Relaxed crystal structures

Sc2TiCrC4 (Immm), relaxed in r2SCAN:
{"group": "Immm", "cell": {"a": 3.269, "b": 4.454, "c": 11.936}, "sites": [["Ti", "2a", 0, 0, 0], ["Sc", "4j", 0.5, 0, 0.3102], ["Cr", "2c", 0.5, 0.5, 0], ["C", "8l", 0, 0.3361, 0.3779]]}

Sc2TiCrC4 (Immm), no spin, relaxed in r2SCAN:
{"group": "Immm", "cell": {"a": 3.237, "b": 4.392, "c": 12.06}, "sites": [["Ti", "2a", 0, 0, 0], ["Sc", "4j", 0.5, 0, 0.3106], ["Cr", "2c", 0.5, 0.5, 0], ["C", "8l", 0, 0.3345, 0.3781]]}

Sc3BC4 (Immm), relaxed in r2SCAN:
{"group": "Immm", "cell": {"a": 3.462, "b": 4.18, "c": 11.497}, "sites": [["Sc", "2a", 0, 0, 0], ["Sc", "4j", 0.5, 0, 0.3158], ["B", "2c", 0.5, 0.5, 0], ["C", "8l", 0, 0.3251, 0.3796]]}

Sc3BC4 (C2/m), no spin, relaxed in r2SCAN:
{"group": "I2/m", "cell": {"a": 4.208, "b": 3.447, "c": 11.577, "beta": 93.53}, "sites": [["Sc", "2a", 0, 0, 0], ["Sc", "4i", 0.5053, 0, 0.8153], ["B", "2c", 0.5, 0.5, 0], ["C", "4i", 0.3585, 0, 0.3738], ["C", "4i", 0.7066, 0, 0.3861]]}

Sc2TiAlC4 (Immm), relaxed in r2SCAN:
{"group": "Immm", "cell": {"a": 3.329, "b": 4.432, "c": 11.915}, "sites": [["Ti", "2a", 0, 0, 0], ["Sc", "4j", 0.5, 0, 0.3112], ["Al", "2c", 0.5, 0.5, 0], ["C", "8l", 0, 0.3358, 0.3759]]}

Sc2MgAlC4 (Immm), relaxed in r2SCAN:
{"group": "Immm", "cell": {"a": 3.428, "b": 4.418, "c": 12.089}, "sites": [["Mg", "2a", 0, 0, 0], ["Sc", "4j", 0.5, 0, 0.3112], ["Al", "2c", 0.5, 0.5, 0], ["C", "8l", 0, 0.3383, 0.3728]]}

Sc3SiC4 (Immm), relaxed in r2SCAN:
{"group": "Immm", "cell": {"a": 3.505, "b": 4.294, "c": 11.828}, "sites": [["Sc", "2a", 0, 0, 0], ["Sc", "4j", 0.5, 0, 0.3101], ["Si", "2c", 0.5, 0.5, 0], ["C", "8l", 0, 0.3259, 0.3764]]}

Ti3AlC4 (Immm), relaxed in r2SCAN:
{"group": "Immm", "cell": {"a": 3.194, "b": 4.332, "c": 11.44}, "sites": [["Ti", "2a", 0, 0, 0], ["Ti", "4j", 0.5, 0, 0.3078], ["Al", "2c", 0.5, 0.5, 0], ["C", "8l", 0, 0.3277, 0.3704]]}

Ti3SiC4 (Immm), relaxed in r2SCAN:
{"group": "Immm", "cell": {"a": 3.209, "b": 4.254, "c": 11.232}, "sites": [["Ti", "2a", 0, 0, 0], ["Ti", "4j", 0.5, 0, 0.3087], ["Si", "2c", 0.5, 0.5, 0], ["C", "8l", 0, 0.3214, 0.3732]]}

ScTi2AlC4 (Immm), relaxed in r2SCAN:
{"group": "Immm", "cell": {"a": 3.313, "b": 4.341, "c": 11.542}, "sites": [["Sc", "2a", 0, 0, 0], ["Ti", "4j", 0.5, 0, 0.3066], ["Al", "2c", 0.5, 0.5, 0], ["C", "8l", 0, 0.3266, 0.3676]]}
